Relaxed structures from a DFT study of interstitial H in amorphous InGaZnO4 of low density (4.75 g/cm³)

They can include metastable forms and reference structures, such as a clean host or a free molecule. Learned potentials proposed many of the starting structures, and made any amorphous part.

A periodic cell (24 Ga, 1 H, 24 In, 96 O and 24 Zn atoms, charge +1), relaxed in r2SCAN:
169
Lattice="13.6523 0 0 0 13.6523 0 0 0 13.6523" pbc="T T T"
In 12.983 12.51 0.128
O 6.106 0.532 0.212
Zn 7.85 5.11 0.169
H 12.516 8.113 0.151
O 13.097 10.441 0.466
O 9.754 5.129 0.606
O 1.657 6.55 0.609
O 11.693 7.833 0.588
In 2.044 1.843 0.748
In 10.968 10.149 0.774
O 8.84 9.583 0.932
O 7.532 6.964 1.073
Zn 9.49 13.232 1.114
O 6.738 3.889 1.152
Ga 0.578 5.154 1.186
In 5.368 7.725 1.175
Ga 7.385 10.747 1.293
O 11.17 12.313 1.305
O 4.114 2.061 1.431
O 1.765 3.775 1.455
O 3.523 8.716 1.534
Zn 4.985 0.196 1.735
Ga 2.079 7.67 2
O 3.754 12.47 2.124
O 6.059 9.87 2.246
Ga 0.081 10.341 2.237
O 8.251 12.016 2.205
O 13.617 12.342 2.347
Ga 9.844 5.046 2.416
O 0.52 8.511 2.381
O 9.249 0.751 2.633
In 3.997 10.458 2.558
O 13.38 5.717 2.722
In 12.327 7.569 2.742
O 1.675 1.317 2.785
Zn 8.258 7.2 2.791
Ga 6.532 4.297 2.897
O 10.349 6.76 2.99
O 1.842 10.729 2.972
In 1.89 12.94 2.962
Zn 10.587 1.891 3.098
In 3.333 3.232 3.083
O 12.012 9.836 3.054
O 6.272 0.453 3.193
O 10.754 3.717 3.178
O 5.612 7.381 3.242
Zn 11.935 12.853 3.195
O 8.107 5.245 3.329
O 4.796 4.769 3.381
O 2.519 6.542 3.425
Ga 7.918 13.364 3.379
O 12.19 1.128 3.804
Zn 6.625 9.008 3.873
In 0.331 2.245 4.138
Ga 4.255 6.458 4.076
O 6.959 3.143 4.309
O 1.884 3.664 4.428
O 8.342 8.153 4.4
Ga 5.938 1.635 4.507
In 0.904 5.499 4.49
O 4.136 1.984 4.644
O 3.733 10.028 4.702
Ga 2.033 10.699 4.85
Zn 11.226 4.032 5.023
O 12.196 7.607 4.971
Zn 12.35 9.721 5.006
O 2.09 12.572 5.05
O 13.123 3.99 5.147
In 10.152 7.2 5.128
O 11.348 12.474 5.08
O 8.101 12.893 5.127
In 7.916 4.649 5.53
O 0.581 10.027 5.609
O 6.289 9.494 5.677
O 9.922 5.203 5.773
O 4.044 7.198 5.75
Ga 9.67 12.225 5.797
O 0.234 1.117 5.992
Ga 4.556 8.997 6.03
In 11.805 0.626 6.209
O 5.909 0.95 6.224
Zn 7.509 7.894 6.278
O 0.915 6.356 6.35
Ga 4.202 1.774 6.503
O 11.284 2.618 6.461
Ga 1.527 13.515 6.532
O 6.884 6.081 6.609
O 9.357 10.73 6.746
Zn 13.254 3.153 6.864
O 9.418 7.914 6.905
O 9.729 0.063 7.034
In 12.962 7.498 7.048
O 12.033 9.493 6.955
In 7.545 0.143 7.145
O 8.189 3.346 7.132
Zn 7.45 10.311 7.105
O 2.787 0.987 7.317
O 4.964 3.188 7.38
In 2.529 7.33 7.415
Zn 10.008 3.477 7.67
O 3.831 9.015 7.704
In 0.293 10.35 7.707
O 0.884 12.358 7.782
O 6.975 11.989 7.903
Ga 6.667 3.05 8.124
O 0.859 8.425 8.147
O 6.936 8.656 8.135
In 10.716 10.497 8.336
O 11.594 6.58 8.422
O 12.136 0.623 8.506
O 0.436 3.034 8.501
Ga 9.949 7.45 8.542
O 2.813 5.692 8.6
Zn 4.17 4.399 8.673
In 6.753 6.532 8.672
O 7.279 1.466 8.841
Zn 10.265 0.07 8.884
Zn 1.923 1.72 8.933
O 11.129 3.727 9.166
Zn 1.335 4.662 9.173
Zn 5.191 9.071 9.155
O 12.569 11.028 9.174
O 6.189 4.472 9.28
O 8.749 6.349 9.423
Zn 12.46 2.347 9.579
O 10.221 8.927 9.628
O 9.709 11.916 9.632
In 13.315 12.863 9.579
O 2.969 3.168 9.706
Ga 11.731 5.33 9.812
In 7.25 11.587 9.871
O 5.404 7.264 10.046
O 1.138 0.464 10.214
O 13.487 5.262 10.326
O 5.43 10.562 10.305
O 10.002 0.866 10.592
In 8.04 1.334 10.82
O 6.902 13.256 11.078
Zn 6.388 4.184 11.175
Ga 9.041 6.273 11.234
Ga 9.633 9.53 11.269
O 8.007 10.3 11.297
O 13.291 2.603 11.409
O 10.782 5.715 11.388
Ga 3.122 3.244 11.509
In 10.389 12.607 11.586
O 12.49 13.01 11.731
Ga 0.676 1.126 11.856
Ga 0.131 4.335 11.892
Zn 5.682 6.969 11.855
O 1.968 4.607 12.045
O 7.455 5.696 11.983
Zn 6.098 10.13 11.996
O 7.308 2.743 12.062
O 4.743 3.706 12.173
O 9.259 7.89 12.169
O 2.408 1.8 12.361
O 10.663 10.6 12.361
Ga 7.055 12.985 12.882
O 6.329 8.543 13.04
O 8.908 13.252 12.982
Zn 2.998 5.762 13.151
Zn 11.28 5.871 13.315
O 4.712 6.381 13.389
O 13.001 4.934 13.451
Ga 8.104 8.248 13.526
O 6.448 11.378 13.509
O 0.565 0.506 13.61
In 5.751 2.526 13.581

A periodic cell (24 Ga, 1 H, 24 In, 96 O and 24 Zn atoms, charge +1), relaxed in HSE06:
169
Lattice="13.6523 0 0 0 13.6523 0 0 0 13.6523" pbc="T T T"
In 12.982 12.522 0.147
O 6.089 0.536 0.239
Zn 7.863 5.096 0.168
H 12.494 8.151 0.186
O 13.058 10.454 0.457
O 9.762 5.123 0.624
O 1.658 6.532 0.606
O 11.66 7.899 0.61
In 10.943 10.153 0.65
In 2.034 1.843 0.762
O 8.831 9.592 0.919
O 7.539 6.962 1.06
Zn 9.479 13.232 1.093
O 6.737 3.884 1.158
Ga 0.571 5.154 1.193
In 5.359 7.724 1.164
Ga 7.375 10.748 1.293
O 11.155 12.297 1.278
O 4.102 2.069 1.445
O 1.721 3.753 1.475
O 3.523 8.718 1.528
Zn 4.979 0.204 1.775
Ga 2.074 7.67 1.981
O 3.746 12.457 2.123
O 6.053 9.886 2.249
Ga 0.063 10.337 2.231
O 8.227 12.035 2.178
O 0.51 8.508 2.31
O 13.62 12.332 2.333
Ga 9.855 5.049 2.434
In 3.989 10.453 2.549
O 9.264 0.738 2.634
O 13.38 5.75 2.721
O 1.682 1.287 2.786
Zn 8.26 7.184 2.785
In 12.323 7.605 2.764
Ga 6.539 4.299 2.902
O 10.361 6.761 2.998
O 1.833 10.715 2.983
In 1.886 12.918 2.953
Zn 10.612 1.885 3.067
In 3.347 3.231 3.089
O 12.086 9.845 3.146
O 6.295 0.455 3.216
O 10.745 3.711 3.186
O 5.609 7.391 3.216
Zn 11.944 12.845 3.202
O 8.113 5.238 3.328
O 4.801 4.772 3.373
O 2.518 6.55 3.411
Ga 7.938 13.355 3.389
O 12.217 1.13 3.762
Zn 6.622 9.025 3.88
In 0.345 2.229 4.118
Ga 4.255 6.467 4.051
O 6.96 3.159 4.324
O 1.887 3.656 4.402
O 8.335 8.145 4.385
Ga 5.957 1.643 4.517
In 0.907 5.484 4.467
O 4.159 1.996 4.653
O 3.771 10.049 4.688
Ga 2.067 10.7 4.851
Zn 11.244 4.026 5.024
O 12.181 7.599 5.003
O 2.091 12.569 5.036
O 13.144 3.966 5.126
In 10.142 7.205 5.124
Zn 12.448 9.697 5.059
O 11.354 12.523 5.11
O 8.131 12.863 5.13
In 7.932 4.638 5.545
O 9.924 5.205 5.744
O 4.055 7.21 5.723
O 6.313 9.48 5.702
O 0.686 9.973 5.674
Ga 9.693 12.229 5.844
O 0.245 1.108 5.976
Ga 4.57 9.006 6.025
In 11.823 0.634 6.226
O 5.925 0.936 6.222
O 0.913 6.361 6.308
Zn 7.474 7.867 6.263
Ga 4.217 1.756 6.504
O 11.309 2.615 6.47
Ga 1.539 13.504 6.524
O 6.886 6.052 6.62
Zn 13.299 3.131 6.843
O 9.425 10.761 6.838
O 9.385 7.908 6.886
O 9.709 0.095 7.045
O 12.118 9.492 6.998
In 7.551 0.121 7.136
In 12.981 7.485 7.066
O 8.202 3.352 7.154
Zn 7.541 10.261 7.193
O 2.8 0.971 7.313
O 4.978 3.16 7.386
In 2.54 7.293 7.371
Zn 10.029 3.461 7.683
O 3.8 9.002 7.675
In 0.421 10.299 7.761
O 0.916 12.339 7.769
O 6.951 11.976 7.9
Ga 6.677 3.033 8.127
O 0.895 8.351 8.17
O 6.887 8.634 8.154
O 11.584 6.611 8.432
In 10.865 10.509 8.384
O 12.18 0.615 8.503
O 0.462 3.034 8.494
Ga 9.936 7.486 8.524
O 2.821 5.661 8.551
Zn 4.178 4.368 8.679
In 6.76 6.515 8.672
O 7.259 1.436 8.833
Zn 10.298 0.087 8.884
Zn 1.939 1.705 8.946
O 11.147 3.747 9.178
Zn 1.346 4.664 9.187
Zn 5.117 8.992 9.168
O 12.752 10.945 9.248
O 6.203 4.452 9.284
O 8.748 6.375 9.41
Zn 12.49 2.367 9.573
O 10.178 8.964 9.598
O 10.022 11.946 9.646
In 13.343 12.836 9.571
O 2.986 3.149 9.725
Ga 11.723 5.359 9.82
In 6.761 11.685 9.866
O 5.398 7.208 10.045
O 1.134 0.452 10.227
O 13.478 5.255 10.333
O 5.157 10.49 10.383
O 9.954 0.897 10.579
In 8.005 1.323 10.814
O 7.849 10.418 11.079
O 6.762 13.32 11.108
Zn 6.397 4.169 11.184
Ga 9.027 6.339 11.217
Ga 9.476 9.656 11.155
O 13.299 2.596 11.419
O 10.761 5.77 11.387
Ga 3.126 3.222 11.525
In 10.416 12.675 11.585
O 12.508 13.044 11.763
Ga 0.659 1.103 11.87
Ga 0.14 4.324 11.892
Zn 5.705 6.962 11.862
O 1.974 4.601 12.024
O 7.471 5.696 11.981
Zn 6.054 10.119 12.015
O 7.304 2.724 12.07
O 9.15 7.997 12.077
O 4.748 3.678 12.184
O 10.517 10.648 12.312
O 2.389 1.798 12.381
Ga 7.037 13.005 12.897
O 6.327 8.544 13.049
O 8.881 13.29 12.951
Zn 2.983 5.791 13.115
Zn 11.278 5.82 13.303
O 13.007 4.929 13.447
O 4.697 6.4 13.381
Ga 8.103 8.25 13.531
O 6.467 11.377 13.491
O 0.57 0.502 13.629
In 5.755 2.521 13.595

A periodic cell (24 Ga, 24 In, 96 O and 24 Zn atoms), relaxed in r2SCAN:
168
Lattice="13.6523 0 0 0 13.6523 0 0 0 13.6523" pbc="T T T"
In 12.995 12.514 0.146
O 6.108 0.543 0.197
Zn 7.883 5.115 0.17
O 13.217 10.469 0.449
O 9.778 5.145 0.588
O 1.696 6.536 0.621
In 11.11 9.95 0.597
In 2.026 1.853 0.746
O 11.48 7.873 0.712
O 8.838 9.62 0.863
O 6.737 3.905 1.14
O 7.551 6.974 1.078
Zn 9.524 13.096 1.122
Ga 0.561 5.177 1.172
In 5.386 7.724 1.173
Ga 7.386 10.73 1.266
O 11.2 12.208 1.295
O 4.109 2.073 1.419
O 1.729 3.774 1.461
O 3.538 8.715 1.531
Zn 4.987 0.203 1.716
Ga 2.087 7.674 1.999
O 3.772 12.473 2.125
O 6.069 9.845 2.234
Ga 0.118 10.344 2.241
O 8.205 12.002 2.214
Ga 9.859 5.006 2.388
O 0.552 8.515 2.425
O -0.001 12.366 2.355
O 9.266 0.708 2.589
In 12.303 7.604 2.649
In 4.017 10.455 2.554
O 13.367 5.738 2.709
O 1.707 1.328 2.796
Zn 8.363 7.192 2.766
Ga 6.529 4.306 2.888
O 1.874 10.742 2.994
In 1.914 12.948 2.979
Zn 10.617 1.825 3.067
In 3.313 3.237 3.08
O 10.367 6.67 3.073
O 12.106 9.884 3.125
O 6.267 0.472 3.181
O 10.712 3.658 3.178
O 5.609 7.366 3.241
Zn 11.941 12.765 3.191
O 8.108 5.232 3.33
O 4.789 4.761 3.375
O 2.52 6.545 3.433
Ga 7.912 13.377 3.358
O 12.218 1.105 3.793
Zn 6.661 8.967 3.851
In 0.334 2.252 4.13
Ga 4.251 6.451 4.073
O 6.944 3.142 4.301
O 1.871 3.686 4.426
O 8.376 8.131 4.391
Ga 5.921 1.639 4.503
In 0.875 5.529 4.474
O 4.12 1.99 4.65
O 3.775 10.039 4.704
Ga 2.073 10.701 4.866
Zn 11.216 4.003 4.993
O 12.237 7.574 4.982
Zn 12.435 9.673 5.016
O 13.113 4.002 5.132
O 11.342 12.496 5.08
O 2.114 12.576 5.069
O 8.103 12.92 5.113
In 10.198 7.156 5.152
In 7.914 4.644 5.512
O 6.32 9.478 5.66
O 0.662 9.991 5.662
O 9.936 5.152 5.849
O 4.059 7.193 5.752
Ga 9.665 12.237 5.786
O 0.242 1.123 5.991
Ga 4.586 8.988 6.02
In 11.808 0.638 6.195
O 5.896 0.947 6.219
Zn 7.536 7.889 6.259
O 0.937 6.34 6.362
Ga 4.196 1.78 6.508
O 11.294 2.624 6.463
Ga 1.529 13.521 6.541
O 6.899 6.081 6.604
O 9.364 10.737 6.732
Zn 13.256 3.177 6.853
O 9.435 7.905 6.894
O 9.725 0.071 7.028
O 12.069 9.498 6.96
In 7.548 0.16 7.131
O 8.184 3.345 7.121
In 12.988 7.494 7.056
Zn 7.463 10.311 7.095
O 2.785 0.996 7.33
O 4.961 3.193 7.382
In 2.545 7.333 7.411
Zn 10.026 3.6 7.613
O 3.855 9.016 7.695
In 0.32 10.345 7.737
O 0.89 12.365 7.795
O 6.977 11.997 7.884
Ga 6.67 3.059 8.118
O 6.957 8.658 8.129
O 0.879 8.413 8.176
In 10.733 10.514 8.316
O 11.607 6.596 8.425
O 12.136 0.643 8.505
O 0.43 3.059 8.493
Ga 9.957 7.451 8.537
O 2.826 5.705 8.615
Zn 4.173 4.403 8.682
In 6.771 6.534 8.665
O 7.262 1.468 8.836
Zn 10.264 0.095 8.877
Zn 1.904 1.739 8.935
Zn 5.212 9.071 9.148
O 11.118 3.772 9.156
Zn 1.337 4.683 9.181
O 12.578 11.036 9.181
O 6.191 4.478 9.278
O 8.765 6.338 9.417
Zn 12.441 2.383 9.564
O 10.202 8.946 9.59
O 9.722 11.935 9.61
In 13.307 12.88 9.581
O 2.962 3.178 9.709
Ga 11.735 5.362 9.834
In 7.245 11.61 9.856
O 5.423 7.267 10.04
O 1.119 0.491 10.219
O 13.495 5.285 10.325
O 5.436 10.566 10.295
O 9.996 0.875 10.592
In 8.034 1.345 10.81
O 6.902 13.268 11.078
Zn 6.38 4.196 11.178
Ga 9.061 6.265 11.234
Ga 9.619 9.541 11.23
O 8.011 10.346 11.289
O 13.267 2.64 11.403
O 10.812 5.772 11.411
Ga 3.096 3.247 11.514
In 10.398 12.612 11.577
O 12.499 13.045 11.731
Ga 0.623 1.147 11.86
Ga 0.098 4.376 11.912
Zn 5.705 6.975 11.852
O 7.468 5.691 11.979
Zn 6.109 10.137 11.991
O 7.3 2.749 12.054
O 1.952 4.613 12.054
O 9.232 7.909 12.124
O 4.728 3.705 12.163
O 10.712 10.592 12.268
O 2.381 1.8 12.357
Ga 7.067 12.986 12.882
O 6.338 8.542 13.027
O 8.919 13.218 12.989
Zn 3.013 5.761 13.145
Zn 11.304 6.162 13.375
O 4.73 6.378 13.382
O 12.971 5.001 13.452
Ga 8.121 8.254 13.523
O 6.422 11.389 13.504
O 0.518 0.554 13.623
In 5.747 2.538 13.578

A periodic cell (24 Ga, 1 H, 24 In, 96 O and 24 Zn atoms, net moment 1 μB), relaxed in r2SCAN:
169
Lattice="13.6523 0 0 0 13.6523 0 0 0 13.6523" pbc="T T T"
Zn 7.851 5.107 0.183
In 10.962 9.632 0.163
O 6.077 0.555 0.288
In 12.787 12.774 0.255
O 9.728 5.08 0.619
O 11.411 7.72 0.632
O 12.662 10.711 0.601
O 8.811 9.605 0.798
In 1.969 1.866 0.856
H 3.435 4.29 0.938
O 1.766 6.21 0.861
O 7.529 6.987 1.075
Zn 9.432 13.489 1.052
O 6.677 3.948 1.179
In 5.37 7.73 1.197
Ga 0.343 5.072 1.253
Ga 7.431 10.785 1.284
O 4.092 2.129 1.496
O 3.502 8.695 1.486
O 11.294 13.548 1.495
O 0.732 3.335 1.683
Zn 4.958 0.168 1.792
O 0.457 8.574 1.923
Ga 2.024 7.673 1.97
O 8.324 12.102 2.115
O 3.738 12.419 2.12
O 6.103 9.89 2.241
Ga 13.636 10.379 2.241
Ga 9.872 4.959 2.421
O 13.631 12.343 2.392
O 8.972 1.036 2.562
In 12.264 7.669 2.6
In 3.993 10.408 2.558
Zn 8.387 7.181 2.749
Zn 10.695 1.72 2.8
O 13.309 5.859 2.762
O 1.857 1.267 2.899
Ga 6.526 4.33 2.937
O 1.811 10.655 3.038
In 1.906 12.883 3.033
O 10.764 3.595 3.123
O 10.378 6.662 3.06
O 6.201 0.337 3.291
In 3.487 3.132 3.288
O 5.565 7.432 3.262
O 12.191 9.756 3.304
Zn 12.059 13.045 3.29
O 4.793 4.822 3.449
O 8.123 5.221 3.357
Ga 7.939 13.403 3.351
O 2.45 6.81 3.576
In 0.327 2.498 3.771
O 12.242 1.296 3.892
Zn 6.691 9.002 3.86
Ga 4.21 6.521 4.11
O 6.896 3.139 4.34
O 1.922 3.857 4.275
O 8.397 8.122 4.365
In 0.843 5.658 4.521
Ga 5.987 1.57 4.581
O 3.827 10.031 4.697
O 4.176 1.899 4.791
Ga 2.102 10.642 4.902
Zn 11.258 3.89 4.951
O 13.172 4.046 5.074
In 10.248 7.102 5.149
O 12.305 7.476 5.101
Zn 12.562 9.565 5.148
O 2.112 12.511 5.108
O 11.447 12.576 5.111
O 8.204 12.911 5.092
In 7.952 4.605 5.54
O 6.383 9.482 5.692
O 9.979 5.093 5.814
O 4.12 7.203 5.821
O 0.81 9.822 5.785
Ga 9.772 12.273 5.8
O 0.352 1.197 5.955
Ga 4.638 9.014 6.044
In 11.929 0.724 6.18
Zn 7.533 7.866 6.218
O 5.988 0.913 6.303
O 11.412 2.681 6.521
O 0.983 6.28 6.481
Ga 1.54 13.538 6.539
Ga 4.28 1.693 6.643
O 6.924 6.06 6.603
Zn 13.479 3.127 6.729
O 9.424 7.887 6.848
O 9.467 10.789 6.779
O 9.791 0.135 7.017
O 12.175 9.481 7.059
In 7.664 0.136 7.159
O 8.239 3.327 7.164
In 13.04 7.453 7.174
Zn 7.608 10.264 7.188
O 2.85 0.911 7.411
O 5.014 3.157 7.442
In 2.597 7.331 7.455
Zn 10.105 3.616 7.621
O 3.849 9.072 7.695
In 0.464 10.306 7.84
O 0.879 12.371 7.785
O 6.974 11.981 7.869
Ga 6.729 3.037 8.162
O 6.929 8.658 8.162
O 0.939 8.352 8.305
In 10.891 10.569 8.356
O 12.231 0.679 8.534
O 0.517 3.073 8.458
O 11.583 6.621 8.481
Ga 9.934 7.481 8.504
In 6.757 6.525 8.648
Zn 4.208 4.37 8.726
O 2.888 5.697 8.665
Zn 10.343 0.195 8.862
O 7.274 1.426 8.874
Zn 1.934 1.716 8.969
Zn 1.346 4.715 9.138
O 11.137 3.772 9.214
Zn 5.17 9.036 9.172
O 6.24 4.466 9.312
O 12.752 10.963 9.312
O 8.746 6.366 9.391
Zn 12.534 2.431 9.53
O 10.106 9.008 9.507
O 9.983 12.02 9.565
In 13.341 12.877 9.617
O 3.022 3.131 9.746
In 6.644 11.778 9.833
Ga 11.724 5.371 9.868
O 5.404 7.246 10.034
O 1.194 0.451 10.269
O 13.502 5.281 10.324
O 5.078 10.534 10.387
O 9.959 0.945 10.575
In 8.006 1.338 10.862
Ga 9.329 9.683 11.011
O 7.746 10.501 11.043
O 6.667 13.379 11.134
Zn 6.407 4.199 11.211
Ga 9.012 6.344 11.204
O 13.372 2.628 11.394
O 10.746 5.818 11.404
Ga 3.123 3.242 11.54
In 10.392 12.697 11.525
Zn 5.64 6.958 11.845
O 12.451 13.088 11.784
Ga 0.735 1.147 11.898
Ga 0.141 4.373 11.909
O 7.458 5.728 11.997
O 9.091 8.047 12.013
Zn 5.994 10.155 12.014
O 7.297 2.753 12.12
O 1.979 4.595 12.12
O 10.477 10.625 12.104
O 4.748 3.735 12.201
O 2.449 1.837 12.477
Ga 6.99 13.011 12.907
O 8.841 13.292 12.914
O 6.256 8.548 13.007
Zn 11.225 6.003 13.34
O 12.938 5.045 13.387
Zn 3.119 5.503 13.378
O 4.734 6.386 13.406
Ga 8.027 8.251 13.482
O 6.426 11.388 13.512
O 0.654 0.464 13.621
In 5.736 2.549 13.626

A periodic cell (24 Ga, 1 H, 24 In, 96 O and 24 Zn atoms, net moment 1 μB), relaxed in HSE06:
169
Lattice="13.6523 0 0 0 13.6523 0 0 0 13.6523" pbc="T T T"
In 10.972 9.635 0.136
Zn 7.864 5.128 0.193
In 12.793 12.764 0.246
O 6.043 0.545 0.261
O 9.733 5.081 0.632
O 11.403 7.732 0.617
O 12.652 10.718 0.613
O 8.807 9.605 0.795
In 1.794 1.953 0.868
O 1.809 6.099 0.934
H 3.921 3.762 0.993
O 7.501 6.988 1.072
Zn 9.469 13.469 1.062
O 6.671 3.936 1.169
In 5.332 7.689 1.174
Ga 0.296 5.075 1.289
Ga 7.438 10.771 1.304
O 3.853 2.868 1.354
O 3.466 8.636 1.478
O 11.331 13.56 1.499
Zn 5.237 13.353 1.738
O 0.567 3.33 1.767
O 0.459 8.565 1.875
Ga 1.991 7.616 1.993
O 8.325 12.108 2.105
O 3.765 12.309 2.113
Ga 0.01 10.373 2.231
O 6.095 9.92 2.262
Ga 9.882 4.954 2.433
O 0.034 12.352 2.368
O 9.024 1.022 2.575
In 12.248 7.7 2.575
In 3.962 10.3 2.597
Zn 10.767 1.719 2.737
Zn 8.39 7.163 2.745
O 13.31 5.917 2.783
O 1.975 1.306 2.855
Ga 6.525 4.312 2.936
In 1.958 12.897 2.998
O 10.77 3.584 3.113
O 10.381 6.663 3.061
O 1.809 10.646 3.052
O 5.509 7.471 3.24
O 6.266 0.308 3.253
O 8.118 5.202 3.345
O 12.232 9.747 3.31
Zn 12.111 13.028 3.296
In 3.47 3.207 3.448
Ga 8.019 13.391 3.377
O 4.805 4.849 3.477
O 2.42 6.793 3.613
In 0.337 2.481 3.831
O 12.278 1.278 3.893
Zn 6.683 9.008 3.867
Ga 4.193 6.55 4.129
O 6.881 3.119 4.329
O 1.871 3.867 4.367
O 8.382 8.11 4.354
Ga 6.006 1.53 4.549
In 0.787 5.676 4.569
O 3.807 10.034 4.729
O 4.198 1.851 4.769
Zn 11.242 3.868 4.95
Ga 2.092 10.675 4.912
O 13.148 4.049 5.094
O 12.286 7.483 5.148
O 2.113 12.543 5.076
O 11.46 12.576 5.12
O 8.229 12.865 5.101
In 10.243 7.095 5.152
Zn 12.588 9.55 5.167
In 7.937 4.607 5.536
O 6.368 9.47 5.706
O 9.959 5.088 5.783
O 4.101 7.217 5.838
O 0.815 9.858 5.811
Ga 9.799 12.254 5.828
O 0.362 1.201 5.957
Ga 4.626 9.021 6.075
In 11.941 0.714 6.17
Zn 7.518 7.853 6.209
O 5.998 0.86 6.261
O 11.409 2.655 6.522
O 0.95 6.295 6.518
Ga 1.551 13.538 6.536
Ga 4.311 1.645 6.636
O 6.906 6.05 6.598
Zn 13.466 3.119 6.749
O 9.403 7.873 6.839
O 9.482 10.789 6.823
O 9.78 0.125 7.022
O 12.189 9.49 7.091
In 7.662 0.1 7.155
O 8.231 3.341 7.152
In 13.018 7.47 7.217
Zn 7.611 10.258 7.208
O 2.865 0.901 7.401
O 5.017 3.134 7.4
In 2.583 7.328 7.474
Zn 10.099 3.604 7.607
O 3.829 9.065 7.716
O 0.913 12.364 7.784
In 0.479 10.305 7.861
O 6.96 11.973 7.898
Ga 6.723 3.044 8.136
O 6.91 8.656 8.175
O 0.94 8.355 8.323
In 10.916 10.562 8.389
O 12.26 0.671 8.531
O 0.537 3.081 8.476
O 11.546 6.653 8.502
Ga 9.894 7.504 8.506
O 2.875 5.672 8.649
In 6.732 6.531 8.635
Zn 4.187 4.324 8.71
O 7.258 1.424 8.831
Zn 10.38 0.166 8.852
Zn 1.971 1.722 8.981
Zn 1.294 4.764 9.116
O 11.132 3.784 9.201
Zn 5.145 9.029 9.196
O 6.226 4.463 9.284
O 12.784 10.976 9.324
O 8.712 6.385 9.392
Zn 12.526 2.438 9.526
O 10.053 9.029 9.512
O 10.017 12.011 9.582
In 13.376 12.881 9.607
O 3.124 3.052 9.78
In 6.58 11.783 9.844
Ga 11.679 5.386 9.867
O 5.386 7.232 10.028
O 1.208 0.456 10.283
O 13.458 5.304 10.317
O 5.048 10.535 10.422
O 9.973 0.935 10.558
In 8.028 1.331 10.775
Ga 9.284 9.716 11.015
O 7.715 10.565 11.086
O 6.678 13.401 11.123
Zn 6.413 4.207 11.178
Ga 8.98 6.368 11.199
O 13.35 2.639 11.399
O 10.707 5.827 11.404
In 10.417 12.704 11.52
Ga 3.154 3.249 11.564
Zn 5.661 6.98 11.844
O 12.461 13.082 11.788
Ga 0.715 1.158 11.89
Ga 0.125 4.381 11.882
O 7.386 2.761 12.044
O 1.976 4.643 12.001
O 7.439 5.733 12.002
O 9.034 8.069 12
Zn 5.963 10.195 12.065
O 10.455 10.629 12.104
O 4.796 3.676 12.22
O 2.375 1.921 12.532
Ga 7.044 13.011 12.873
O 8.871 13.289 12.92
O 6.233 8.571 13.034
Zn 2.924 5.858 13.084
Zn 11.22 6 13.33
O 12.962 5.066 13.378
O 4.654 6.401 13.356
In 5.916 2.521 13.534
Ga 8.005 8.263 13.492
O 0.621 0.481 13.612
O 6.404 11.451 13.571
